Relaxed structures from a DFT study of (2,4-dimethylpentadienyl)(ethylcyclopentadienyl)ruthenium adsorbed on bare θ-TaN(0001), ending in Ta

They can include metastable forms and reference structures, such as a clean host or a free molecule. Learned potentials proposed many of the starting structures, and made any amorphous part.

A slab (C14H20N36RuTa48), relaxed in r2SCAN+rVV10 with the first 36 atoms held:
119
Lattice="10.1499 0 0 -5.0749 8.79 0 0 0 33" pbc="T T F"
Ta 0 0 5
Ta 5.075 0 5
Ta 2.537 1.465 5
Ta 7.612 1.465 5
Ta 0 2.93 5
Ta 5.075 2.93 5
Ta -2.537 4.395 5
Ta 2.537 4.395 5
Ta 0 5.86 5
Ta 5.075 5.86 5
Ta -2.537 7.325 5
Ta 2.537 7.325 5
N 3.383 0 6.44
N 8.458 0 6.44
N 0.846 1.465 6.44
N 5.921 1.465 6.44
N -1.692 2.93 6.44
N 3.383 2.93 6.44
N 0.846 4.395 6.44
N 5.921 4.395 6.44
N -1.692 5.86 6.44
N 3.383 5.86 6.44
N -4.229 7.325 6.44
N 0.846 7.325 6.44
Ta 0 0 7.88
Ta 5.075 0 7.88
Ta 2.537 1.465 7.88
Ta 7.612 1.465 7.88
Ta 0 2.93 7.88
Ta 5.075 2.93 7.88
Ta -2.537 4.395 7.88
Ta 2.537 4.395 7.88
Ta 0 5.86 7.88
Ta 5.075 5.86 7.88
Ta -2.537 7.325 7.88
Ta 2.537 7.325 7.88
N 3.382 0 9.32
N 0.846 1.457 9.319
N 5.92 1.468 9.324
N 3.386 2.926 9.321
N 8.454 2.929 9.318
N 0.845 4.395 9.309
N 5.918 4.396 9.33
N -1.695 5.861 9.317
N 3.389 5.863 9.325
N 0.849 7.329 9.32
N 5.917 7.319 9.329
N 3.383 8.788 9.324
Ta -0.002 2.923 10.747
Ta 2.539 4.395 10.743
Ta 0.002 5.867 10.75
Ta 5.076 0.006 10.767
Ta 2.536 1.459 10.766
Ta 7.61 1.462 10.77
Ta 5.075 2.933 10.784
Ta -2.538 4.396 10.769
Ta 5.076 5.856 10.796
Ta -2.54 7.326 10.766
Ta 2.542 7.327 10.776
Ta 5.073 8.78 10.776
N 0.818 4.397 12.134
N 3.381 0.011 12.185
N 8.451 0 12.207
N 0.844 1.454 12.178
N 5.926 1.464 12.194
N -1.678 2.907 12.153
N 3.377 2.92 12.182
N 5.936 4.393 12.234
N -1.673 5.882 12.151
N 3.381 5.868 12.204
N 0.85 7.336 12.185
N 5.918 7.32 12.221
Ta -0.025 2.912 13.596
Ta 2.429 4.404 13.567
Ta -0.025 5.868 13.614
Ta -2.475 7.334 13.636
Ta 0.005 8.784 13.642
Ta -0.002 0.023 13.663
Ta 2.539 1.485 13.664
Ta 7.633 1.461 13.659
Ta 5.062 2.906 13.693
Ta -2.493 4.388 13.657
Ta 2.52 7.323 13.675
Ta 5.1 5.862 13.784
C 3.236 3.094 15.153
C 3.241 5.627 15.165
C -4.116 7.326 15.298
H 5.078 3.524 15.566
H -3.008 7.459 15.598
H 2.789 2.237 15.726
H 2.824 6.491 15.744
H -4.598 8.268 15.712
C 2.838 4.361 15.771
Ru 6.481 4.314 15.852
C 5.529 6.108 16.005
H 8.21 1.765 16.291
H -0.773 4.174 16.547
H 5.181 1.283 16.685
C 7.784 2.626 16.798
H 1.321 3.482 17.01
C -1.723 3.883 16.966
C 2.017 4.323 17.029
H 1.456 5.25 17.168
H 4.178 7.327 17.172
C 4.831 6.453 17.296
H 1.988 8.675 17.443
C 6.567 2.632 17.559
C 5.62 1.482 17.672
H 4.245 5.634 17.702
C -2.553 4.679 17.804
H 2.665 4.185 17.903
H 5.585 6.732 18.041
H -2.331 5.684 18.132
C 6.304 0.205 18.161
C 6.479 3.884 18.204
H 4.797 1.759 18.339
H 0.502 8.186 18.252
H 5.67 4.196 18.845
H 6.786 0.352 19.13

A slab (C14H20N36RuTa48), relaxed in r2SCAN+rVV10 with the first 36 atoms held:
119
Lattice="10.1499 0 0 -5.0749 8.79 0 0 0 33" pbc="T T F"
Ta 0 0 5
Ta 5.075 0 5
Ta 2.537 1.465 5
Ta 7.612 1.465 5
Ta 0 2.93 5
Ta 5.075 2.93 5
Ta -2.537 4.395 5
Ta 2.537 4.395 5
Ta 0 5.86 5
Ta 5.075 5.86 5
Ta -2.537 7.325 5
Ta 2.537 7.325 5
N 3.383 0 6.44
N 8.458 0 6.44
N 0.846 1.465 6.44
N 5.921 1.465 6.44
N -1.692 2.93 6.44
N 3.383 2.93 6.44
N 0.846 4.395 6.44
N 5.921 4.395 6.44
N -1.692 5.86 6.44
N 3.383 5.86 6.44
N -4.229 7.325 6.44
N 0.846 7.325 6.44
Ta 0 0 7.88
Ta 5.075 0 7.88
Ta 2.537 1.465 7.88
Ta 7.612 1.465 7.88
Ta 0 2.93 7.88
Ta 5.075 2.93 7.88
Ta -2.537 4.395 7.88
Ta 2.537 4.395 7.88
Ta 0 5.86 7.88
Ta 5.075 5.86 7.88
Ta -2.537 7.325 7.88
Ta 2.537 7.325 7.88
N 0.846 1.464 9.31
N 5.921 1.464 9.32
N 3.385 2.935 9.321
N 8.454 2.929 9.32
N 0.846 4.401 9.325
N 5.923 4.396 9.323
N -1.689 5.859 9.329
N 3.382 5.859 9.324
N 0.843 7.319 9.329
N 5.922 7.321 9.32
N -1.69 8.789 9.318
N 3.376 8.786 9.319
Ta -0.001 2.931 10.745
Ta 5.069 8.786 10.749
Ta 2.541 1.471 10.751
Ta 7.609 1.459 10.765
Ta 5.081 2.934 10.767
Ta -2.535 4.396 10.778
Ta 2.539 4.399 10.775
Ta -0.003 5.858 10.794
Ta 5.074 5.857 10.771
Ta -2.537 7.326 10.769
Ta 2.53 7.318 10.777
Ta 0.002 8.788 10.766
N 0.856 1.444 12.142
N 3.392 0.03 12.154
N 5.93 1.464 12.189
N 3.394 2.936 12.182
N 8.451 2.916 12.176
N 0.853 4.397 12.208
N 5.924 4.404 12.193
N -1.703 5.869 12.229
N 3.392 5.857 12.21
N 0.84 7.32 12.217
N 5.894 7.325 12.156
N 3.374 8.782 12.182
Ta 5.048 0.055 13.639
Ta 2.554 1.451 13.615
Ta 0.031 2.853 13.578
Ta 5.072 2.929 13.642
Ta 5.068 8.768 13.601
Ta 7.62 1.464 13.652
Ta 2.557 4.383 13.674
Ta 7.596 4.383 13.679
Ta 5.081 5.878 13.672
Ta 2.555 7.328 13.666
Ta -2.568 7.366 13.657
Ta -0.01 5.857 13.775
C 0.806 4.125 15.157
C -1.449 2.977 15.29
C 0.764 7.395 15.305
H -1.987 3.982 15.599
H 0.332 8.417 15.61
H 1.794 4.199 15.697
H 1.816 7.435 15.729
H 8.202 2.123 15.809
C -0.027 3.117 15.774
Ru -2.066 6.205 15.77
C -0.067 6.351 16
H 4.94 6.17 16.085
H 5.986 3.345 16.309
C 5.906 6.218 16.597
H -3.816 8.414 16.596
C -3.566 7.423 16.939
H -0.072 1.349 16.98
H 1.486 2.204 16.999
C 0.401 2.333 16.98
H 1.635 5.782 17.216
C 6.006 3.733 17.343
H 3.894 4.207 17.318
C 6.506 5.135 17.325
C 0.549 5.917 17.309
H 0.119 4.999 17.7
C -2.524 7.08 17.846
H 4.258 2.583 17.898
H 0.103 2.838 17.908
H 6.7 3.099 17.904
C 4.594 3.622 17.92
C -2.599 5.682 18.098
H 0.395 6.707 18.054
H -1.828 7.775 18.291
H -1.941 5.114 18.739
H 4.552 3.985 18.949

A slab (C14H20N36RuTa48), relaxed in r2SCAN+rVV10 with the first 36 atoms held:
119
Lattice="10.1499 0 0 -5.0749 8.79 0 0 0 33" pbc="T T F"
Ta 0 0 5
Ta 5.075 0 5
Ta 2.537 1.465 5
Ta 7.612 1.465 5
Ta 0 2.93 5
Ta 5.075 2.93 5
Ta -2.537 4.395 5
Ta 2.537 4.395 5
Ta 0 5.86 5
Ta 5.075 5.86 5
Ta -2.537 7.325 5
Ta 2.537 7.325 5
N 3.383 0 6.44
N 8.458 0 6.44
N 0.846 1.465 6.44
N 5.921 1.465 6.44
N -1.692 2.93 6.44
N 3.383 2.93 6.44
N 0.846 4.395 6.44
N 5.921 4.395 6.44
N -1.692 5.86 6.44
N 3.383 5.86 6.44
N -4.229 7.325 6.44
N 0.846 7.325 6.44
Ta 0 0 7.88
Ta 5.075 0 7.88
Ta 2.537 1.465 7.88
Ta 7.612 1.465 7.88
Ta 0 2.93 7.88
Ta 5.075 2.93 7.88
Ta -2.537 4.395 7.88
Ta 2.537 4.395 7.88
Ta 0 5.86 7.88
Ta 5.075 5.86 7.88
Ta -2.537 7.325 7.88
Ta 2.537 7.325 7.88
N 3.386 0 9.319
N 8.457 -0.001 9.339
N 0.84 1.458 9.324
N 5.925 1.463 9.329
N 3.384 2.928 9.317
N 8.456 2.923 9.326
N 0.844 4.392 9.316
N 5.92 4.393 9.316
N -1.692 5.858 9.316
N 3.38 5.866 9.326
N 0.85 7.329 9.326
N 5.915 7.33 9.326
Ta 5.077 0.002 10.773
Ta 2.536 1.462 10.757
Ta 7.612 1.464 10.797
Ta -0.002 2.924 10.761
Ta 5.077 2.927 10.758
Ta 2.538 4.396 10.755
Ta 7.614 4.391 10.755
Ta 0.002 5.859 10.753
Ta 5.073 5.862 10.758
Ta -2.539 7.326 10.755
Ta 2.538 7.331 10.793
Ta 5.065 8.789 10.798
N 0.842 1.449 12.197
N 5.908 1.474 12.214
N -1.69 2.936 12.203
N 3.372 2.929 12.162
N 0.846 4.394 12.159
N 5.928 4.388 12.165
N -1.688 5.865 12.157
N 3.388 5.853 12.188
N -4.23 7.326 12.191
N 0.848 7.32 12.201
N -1.693 8.787 12.174
N 3.378 8.784 12.269
Ta 2.494 1.449 13.608
Ta 0.025 2.937 13.613
Ta 5.044 2.983 13.634
Ta 2.515 4.341 13.608
Ta -2.554 4.451 13.627
Ta 0.004 5.862 13.595
Ta 5.122 5.853 13.633
Ta -2.489 7.324 13.61
Ta 7.599 1.511 13.739
Ta -0.022 8.784 13.656
Ta 2.504 7.26 13.762
Ta 5.08 8.741 13.759
C 5.557 1.572 15.349
C -1.59 3.147 15.292
H 4.66 0.812 15.4
H -0.512 3.589 15.383
H 2.24 6.069 15.495
C 4.417 6.888 15.451
H 4.898 2.534 15.559
H -2.141 4.117 15.604
H 4.961 5.821 15.587
C 2.997 6.812 15.939
Ru 8.063 0.159 16.013
C 4.9 7.928 16.407
H -4.241 8.336 16.373
C 8.539 2.245 16.495
C 6.197 1.241 16.652
H 0.524 2.226 16.818
C 7.379 1.804 17.192
C 2.924 7.15 17.346
H -0.385 8.604 17.251
C -0.389 2.451 17.374
C 5.201 0.694 17.649
C 4.113 7.865 17.617
H -0.325 3.5 17.693
H 4.426 1.448 17.842
H 0.89 6.907 17.912
H 7.506 1.653 18.262
H -0.422 1.821 18.263
H 1.925 5.559 18.288
C 1.882 6.655 18.295
H 5.665 0.434 18.599
H 4.391 8.299 18.567
C 2.063 7.152 19.722
H 2.093 8.243 19.768
H 2.996 6.78 20.149
H 1.245 6.813 20.358

The free adsorbate (C14H20Ru), relaxed in r2SCAN+rVV10:
35
C14H20Ru
Ru 0.317 0.141 -0.743
C 0.261 -1.984 -1.364
C 0.188 -1.951 0.064
C -0.899 -2.566 0.891
C -0.846 -2.185 2.363
C 1.387 -1.321 0.528
C 2.188 -0.981 -0.606
C 1.486 -1.401 -1.781
H -0.503 -2.376 -2.018
H -1.87 -2.293 0.465
H -0.833 -3.656 0.797
H -0.845 -1.102 2.485
H 0.055 -2.577 2.838
H -1.706 -2.588 2.9
H 1.658 -1.161 1.56
H 3.162 -0.515 -0.582
H 1.821 -1.289 -2.801
C -1.617 0.782 -1.461
C -1.455 1.216 -0.109
C -2.44 0.796 0.947
C -0.303 1.95 0.307
C 0.859 2.207 -0.48
C 2.101 2.679 0.227
C 0.878 1.896 -1.872
H -2.392 0.03 -1.601
H -1.544 1.468 -2.293
H -2.803 -0.217 0.76
H -3.312 1.457 0.923
H -2.017 0.834 1.95
H -0.212 2.133 1.375
H 2.135 2.346 1.265
H 2.147 3.773 0.219
H 2.992 2.315 -0.285
H 0.097 2.236 -2.537
H 1.864 1.905 -2.331

A slab (C14H20N36RuTa48), relaxed in rev-vdW-DF2 with the first 36 atoms held:
119
Lattice="10.1844 0 0 -5.0922 8.8199 0 0 0 33.1122" pbc="T T F"
Ta 0 0 5.017
Ta 5.092 0 5.017
Ta 2.546 1.47 5.017
Ta 7.638 1.47 5.017
Ta 0 2.94 5.017
Ta 5.092 2.94 5.017
Ta -2.546 4.41 5.017
Ta 2.546 4.41 5.017
Ta 0 5.88 5.017
Ta 5.092 5.88 5.017
Ta -2.546 7.35 5.017
Ta 2.546 7.35 5.017
N 3.394 0 6.462
N 8.487 0 6.462
N 0.849 1.47 6.462
N 5.941 1.47 6.462
N -1.698 2.94 6.462
N 3.395 2.94 6.462
N 0.849 4.41 6.462
N 5.941 4.41 6.462
N -1.698 5.88 6.462
N 3.394 5.88 6.462
N -4.243 7.35 6.462
N 0.849 7.35 6.462
Ta 0 0 7.907
Ta 5.092 0 7.907
Ta 2.546 1.47 7.907
Ta 7.638 1.47 7.907
Ta 0 2.94 7.907
Ta 5.092 2.94 7.907
Ta -2.546 4.41 7.907
Ta 2.546 4.41 7.907
Ta 0 5.88 7.907
Ta 5.092 5.88 7.907
Ta -2.546 7.35 7.907
Ta 2.546 7.35 7.907
N 3.396 2.938 9.349
N 0.847 4.407 9.349
N 5.941 4.409 9.348
N -1.697 5.879 9.348
N 3.398 0 9.351
N 8.486 -0.001 9.37
N 0.843 1.464 9.356
N 5.945 1.468 9.359
N 8.485 2.933 9.357
N 3.391 5.887 9.358
N 0.853 7.354 9.358
N 5.936 7.356 9.358
Ta 5.095 0.002 10.807
Ta 10.175 -0.001 10.834
Ta 2.545 1.467 10.794
Ta 7.639 1.469 10.832
Ta -0.002 2.934 10.798
Ta 5.095 2.937 10.793
Ta -2.544 4.406 10.791
Ta 2.548 4.411 10.792
Ta 0.002 5.879 10.791
Ta 5.091 5.882 10.793
Ta -2.548 7.352 10.793
Ta 2.547 7.357 10.83
N 0.843 1.453 12.239
N -1.695 2.947 12.244
N 3.385 2.939 12.203
N 0.85 4.411 12.202
N 5.948 4.404 12.204
N -1.693 5.885 12.2
N 3.4 5.875 12.229
N 0.856 7.346 12.245
N -4.244 7.351 12.231
N -1.699 8.818 12.215
N 5.928 1.48 12.251
N 3.389 8.813 12.309
Ta 0.007 5.883 13.643
Ta 2.507 1.456 13.654
Ta 0.026 2.945 13.657
Ta 5.064 2.996 13.673
Ta 2.528 4.36 13.652
Ta -2.566 4.466 13.669
Ta 5.132 5.876 13.675
Ta -2.499 7.349 13.655
Ta -0.019 8.81 13.693
Ta 7.618 1.519 13.778
Ta 2.522 7.29 13.809
Ta 5.096 8.776 13.802
C -1.597 3.167 15.334
H 4.692 0.806 15.439
C 5.597 1.576 15.382
H -0.51 3.628 15.417
C 4.449 6.918 15.498
H 4.929 2.545 15.601
H -2.159 4.15 15.642
H 4.999 5.849 15.646
H 2.267 6.111 15.606
C 3.035 6.86 16.017
Ru 8.125 0.189 16.073
C 4.961 7.979 16.423
H -4.203 8.378 16.361
C 8.576 2.287 16.556
C 6.237 1.246 16.692
H 0.536 2.299 16.9
C 7.411 1.83 17.246
H -0.34 8.597 17.293
C -0.394 2.527 17.445
C 3 7.22 17.428
C 5.239 0.684 17.686
H -0.343 3.59 17.748
C 4.202 7.94 17.658
H 4.435 1.425 17.863
H 0.976 6.936 18.053
H 7.526 1.693 18.327
H -0.429 1.91 18.354
H 2.068 5.618 18.439
C 1.993 6.721 18.419
H 4.515 8.386 18.6
H 5.701 0.449 18.653
C 2.19 7.258 19.835
H 2.168 8.358 19.861
H 3.157 6.936 20.248
H 1.4 6.891 20.505

A slab (C14H20N36RuTa48), relaxed in vdW-DF2 with the first 36 atoms held:
119
Lattice="10.427 0 0 -5.2135 9.03 0 0 0 33.9009" pbc="T T F"
Ta 0 0 5.136
Ta 5.214 0 5.136
Ta 2.606 1.505 5.136
Ta 7.82 1.505 5.136
Ta 0 3.01 5.136
Ta 5.214 3.01 5.136
Ta -2.606 4.515 5.136
Ta 2.606 4.515 5.136
Ta 0 6.02 5.136
Ta 5.213 6.02 5.136
Ta -2.606 7.525 5.136
Ta 2.606 7.525 5.136
N 3.475 0 6.616
N 8.689 0 6.616
N 0.869 1.505 6.616
N 6.083 1.505 6.616
N -1.738 3.01 6.616
N 3.475 3.01 6.616
N 0.869 4.515 6.616
N 6.083 4.515 6.616
N -1.738 6.02 6.616
N 3.475 6.02 6.616
N -4.345 7.525 6.616
N 0.869 7.525 6.616
Ta 0 0 8.095
Ta 5.214 0 8.095
Ta 2.606 1.505 8.095
Ta 7.82 1.505 8.095
Ta 0 3.01 8.095
Ta 5.214 3.01 8.095
Ta -2.606 4.515 8.095
Ta 2.606 4.515 8.095
Ta 0 6.02 8.095
Ta 5.213 6.02 8.095
Ta -2.606 7.525 8.095
Ta 2.606 7.525 8.095
N 3.478 0 9.572
N 8.688 -0.001 9.594
N 0.863 1.499 9.577
N 6.087 1.503 9.583
N 3.477 3.008 9.57
N 8.686 3.004 9.58
N 0.867 4.513 9.569
N 6.082 4.514 9.571
N -1.738 6.018 9.57
N 3.473 6.027 9.581
N 0.873 7.529 9.58
N 6.076 7.529 9.581
Ta 2.608 1.502 11.048
Ta 2.61 4.518 11.048
Ta 0.001 6.017 11.047
Ta -2.61 7.524 11.048
Ta 5.217 0.003 11.065
Ta 7.819 1.504 11.095
Ta -0.004 3.003 11.053
Ta 5.218 3.007 11.053
Ta 7.82 4.509 11.052
Ta 5.21 6.023 11.057
Ta 2.608 7.532 11.092
Ta 5.203 9.029 11.092
N 0.863 1.494 12.517
N 6.069 1.514 12.542
N -1.736 3.014 12.535
N 3.47 3.013 12.483
N 0.87 4.511 12.48
N 6.089 4.508 12.498
N -1.737 6.021 12.481
N 3.482 6.018 12.517
N 0.873 7.524 12.529
N 6.078 7.52 12.516
N -1.738 9.024 12.494
N 3.467 9.025 12.604
Ta 2.553 1.488 13.976
Ta 0.036 3.018 13.986
Ta 5.18 3.067 14.009
Ta 2.581 4.454 13.973
Ta -2.625 4.575 14.005
Ta 0.014 6.033 13.967
Ta 5.265 6.013 14.029
Ta -2.551 7.523 13.979
Ta -0.035 9.013 14.022
Ta 7.807 1.544 14.122
Ta 5.227 8.989 14.124
Ta 2.577 7.476 14.15
H 4.875 0.85 15.848
C 5.734 1.608 15.805
C -1.623 3.226 15.761
H -0.557 3.635 15.824
H 5.112 2.563 16.017
H -2.178 4.187 16.046
C 4.602 7.019 15.957
H 5.156 5.969 16.052
H 2.456 6.191 16.116
Ru 8.382 0.147 16.454
C 3.182 6.945 16.477
C 5.133 8.05 16.914
H -4.279 8.428 16.873
C 8.778 2.328 16.986
C 6.425 1.271 17.104
H 0.494 2.386 17.398
C 7.607 1.845 17.645
H -0.253 8.816 17.756
C -0.449 2.582 17.914
C 3.143 7.336 17.885
C 5.44 0.695 18.129
C 4.354 8.028 18.131
H -0.43 3.633 18.237
H 4.638 1.423 18.318
H 1.099 7.094 18.48
H 7.724 1.689 18.715
H -0.489 1.953 18.805
H 2.147 5.766 18.899
C 2.096 6.863 18.867
H 5.92 0.472 19.081
H 4.651 8.482 19.064
C 2.259 7.408 20.299
H 2.247 8.5 20.319
H 3.203 7.077 20.738
H 1.449 7.052 20.937

A slab (C14H20N36RuTa48), relaxed in rev-vdW-DF2 with the first 36 atoms held:
119
Lattice="10.1844 0 0 -5.0922 8.8199 0 0 0 33.1122" pbc="T T F"
Ta 0 0 5.017
Ta 5.092 0 5.017
Ta 2.546 1.47 5.017
Ta 7.638 1.47 5.017
Ta 0 2.94 5.017
Ta 5.092 2.94 5.017
Ta -2.546 4.41 5.017
Ta 2.546 4.41 5.017
Ta 0 5.88 5.017
Ta 5.092 5.88 5.017
Ta -2.546 7.35 5.017
Ta 2.546 7.35 5.017
N 3.394 0 6.462
N 8.487 0 6.462
N 0.849 1.47 6.462
N 5.941 1.47 6.462
N -1.698 2.94 6.462
N 3.395 2.94 6.462
N 0.849 4.41 6.462
N 5.941 4.41 6.462
N -1.698 5.88 6.462
N 3.394 5.88 6.462
N -4.243 7.35 6.462
N 0.849 7.35 6.462
Ta 0 0 7.907
Ta 5.092 0 7.907
Ta 2.546 1.47 7.907
Ta 7.638 1.47 7.907
Ta 0 2.94 7.907
Ta 5.092 2.94 7.907
Ta -2.546 4.41 7.907
Ta 2.546 4.41 7.907
Ta 0 5.88 7.907
Ta 5.092 5.88 7.907
Ta -2.546 7.35 7.907
Ta 2.546 7.35 7.907
N 0.847 4.41 9.342
N -1.7 5.881 9.35
N 3.394 0 9.352
N 0.848 1.462 9.351
N 5.94 1.473 9.356
N 3.398 2.936 9.352
N 8.483 2.939 9.351
N 5.938 4.411 9.362
N 3.4 5.883 9.356
N 5.937 7.344 9.36
N 0.853 7.354 9.353
N 3.395 8.818 9.356
Ta 5.094 0.006 10.805
Ta 2.544 1.464 10.801
Ta 7.636 1.467 10.808
Ta -0.002 2.933 10.784
Ta 5.092 2.943 10.819
Ta -2.546 4.411 10.806
Ta 2.547 4.41 10.777
Ta 0.002 5.888 10.787
Ta 5.093 5.876 10.831
Ta -2.549 7.352 10.8
Ta 2.551 7.352 10.812
Ta 5.09 8.809 10.813
N 3.393 0.013 12.226
N 0.848 1.458 12.22
N 5.947 1.47 12.236
N -1.685 2.918 12.196
N 3.388 2.931 12.22
N 0.82 4.413 12.176
N -1.679 5.903 12.191
N 3.394 5.887 12.244
N 0.854 7.361 12.228
N 8.481 -0.001 12.251
N 5.956 4.408 12.276
N 5.939 7.343 12.262
Ta -0.027 2.922 13.642
Ta 2.44 4.418 13.607
Ta 0.001 0.02 13.708
Ta 2.545 1.491 13.706
Ta 7.656 1.465 13.706
Ta 5.077 2.915 13.732
Ta -2.503 4.404 13.701
Ta -0.028 5.888 13.659
Ta 2.531 7.347 13.718
Ta -2.481 7.36 13.675
Ta 0.008 8.814 13.687
Ta 5.119 5.878 13.827
C 3.241 3.103 15.197
C 3.252 5.645 15.21
C -4.12 7.335 15.343
H 5.068 3.505 15.621
H -3.002 7.467 15.646
H 2.798 2.235 15.775
C 2.842 4.376 15.818
H 2.836 6.52 15.791
H -4.604 8.287 15.76
Ru 6.488 4.298 15.901
C 5.552 6.117 16.054
H 8.207 1.723 16.312
H -0.785 4.134 16.581
H 5.251 1.187 16.691
C 7.783 2.592 16.825
C -1.744 3.847 17.002
H 1.327 3.487 17.073
C 2.021 4.341 17.082
H 1.446 5.27 17.215
H 4.196 7.345 17.227
C 4.86 6.469 17.351
C 6.565 2.601 17.593
C 5.612 1.451 17.705
H 2.005 8.677 17.708
H 4.276 5.644 17.773
C -2.568 4.646 17.854
H 2.677 4.217 17.963
H 5.622 6.761 18.096
H -2.334 5.652 18.194
C 6.259 0.21 18.33
H 4.73 1.762 18.289
C 6.489 3.853 18.252
H 0.437 8.209 18.399
H 5.679 4.169 18.904
H 6.645 0.419 19.339

A slab (C14H20N36RuTa48), relaxed in vdW-DF2 with the first 36 atoms held:
119
Lattice="10.427 0 0 -5.2135 9.03 0 0 0 33.9009" pbc="T T F"
Ta 0 0 5.136
Ta 5.214 0 5.136
Ta 2.606 1.505 5.136
Ta 7.82 1.505 5.136
Ta 0 3.01 5.136
Ta 5.214 3.01 5.136
Ta -2.606 4.515 5.136
Ta 2.606 4.515 5.136
Ta 0 6.02 5.136
Ta 5.213 6.02 5.136
Ta -2.606 7.525 5.136
Ta 2.606 7.525 5.136
N 3.475 0 6.616
N 8.689 0 6.616
N 0.869 1.505 6.616
N 6.083 1.505 6.616
N -1.738 3.01 6.616
N 3.475 3.01 6.616
N 0.869 4.515 6.616
N 6.083 4.515 6.616
N -1.738 6.02 6.616
N 3.475 6.02 6.616
N -4.345 7.525 6.616
N 0.869 7.525 6.616
Ta 0 0 8.095
Ta 5.214 0 8.095
Ta 2.606 1.505 8.095
Ta 7.82 1.505 8.095
Ta 0 3.01 8.095
Ta 5.214 3.01 8.095
Ta -2.606 4.515 8.095
Ta 2.606 4.515 8.095
Ta 0 6.02 8.095
Ta 5.213 6.02 8.095
Ta -2.606 7.525 8.095
Ta 2.606 7.525 8.095
N 3.474 0 9.572
N 0.869 1.498 9.572
N 6.081 1.509 9.578
N 3.479 3.007 9.575
N 8.684 3.01 9.572
N 0.869 4.515 9.562
N 6.079 4.516 9.587
N -1.742 6.021 9.571
N 3.482 6.022 9.58
N 0.873 7.529 9.574
N 6.078 7.519 9.584
N 3.476 9.027 9.577
Ta -0.001 3.004 11.039
Ta 2.61 4.515 11.038
Ta 0.002 6.028 11.043
Ta 5.215 0.007 11.059
Ta 2.605 1.499 11.058
Ta 7.817 1.504 11.061
Ta 5.214 3.015 11.084
Ta -2.608 4.518 11.067
Ta 5.214 6.014 11.1
Ta -2.611 7.525 11.058
Ta 2.613 7.525 11.069
Ta 5.212 9.018 11.069
N 3.471 0.01 12.507
N 0.866 1.493 12.501
N 6.084 1.505 12.518
N -1.721 2.986 12.475
N 3.469 3.002 12.515
N 0.846 4.518 12.456
N -1.718 6.049 12.474
N 3.471 6.022 12.543
N 0.876 7.537 12.506
N 3.467 9.028 12.53
N 6.099 4.515 12.574
N 6.079 7.522 12.551
Ta 2.471 4.518 13.945
Ta -0.002 0.035 14.034
Ta 2.607 1.532 14.026
Ta 7.843 1.47 14.019
Ta -0.044 2.983 13.965
Ta -0.034 6.029 13.982
Ta 2.582 7.519 14.046
Ta -2.527 7.554 14.008
Ta 0.017 9.02 14.011
Ta 5.212 2.985 14.091
Ta -2.571 4.508 14.057
Ta 5.246 6.047 14.192
C 3.348 3.191 15.562
C 3.326 5.736 15.589
C -4.171 7.546 15.764
H 5.477 3.495 16
H -3.057 7.704 16
H 2.948 2.332 16.151
C 2.987 4.455 16.206
H 2.937 6.582 16.192
H -4.646 8.477 16.177
Ru 6.768 4.496 16.315
C 5.776 6.319 16.458
H 8.453 1.935 16.979
H -0.771 4.339 17.146
C 8.063 2.803 17.491
H 1.492 3.582 17.515
C 2.209 4.406 17.515
H 5.487 1.399 17.572
C -1.713 4.068 17.59
H 4.323 7.444 17.635
H 1.675 5.34 17.703
C 5.041 6.623 17.762
H 4.517 5.765 18.174
C 6.89 2.819 18.342
H 7.423 0.045 18.407
H 2.9 4.237 18.351
C -2.522 4.895 18.433
C 5.947 1.658 18.534
H 5.771 6.961 18.509
H -2.291 5.909 18.724
C 6.817 4.095 18.932
C 6.647 0.394 19.094
H 5.134 1.96 19.204
H 0.711 8.614 19.221
H 6.035 4.435 19.594
H 7.114 0.596 20.061
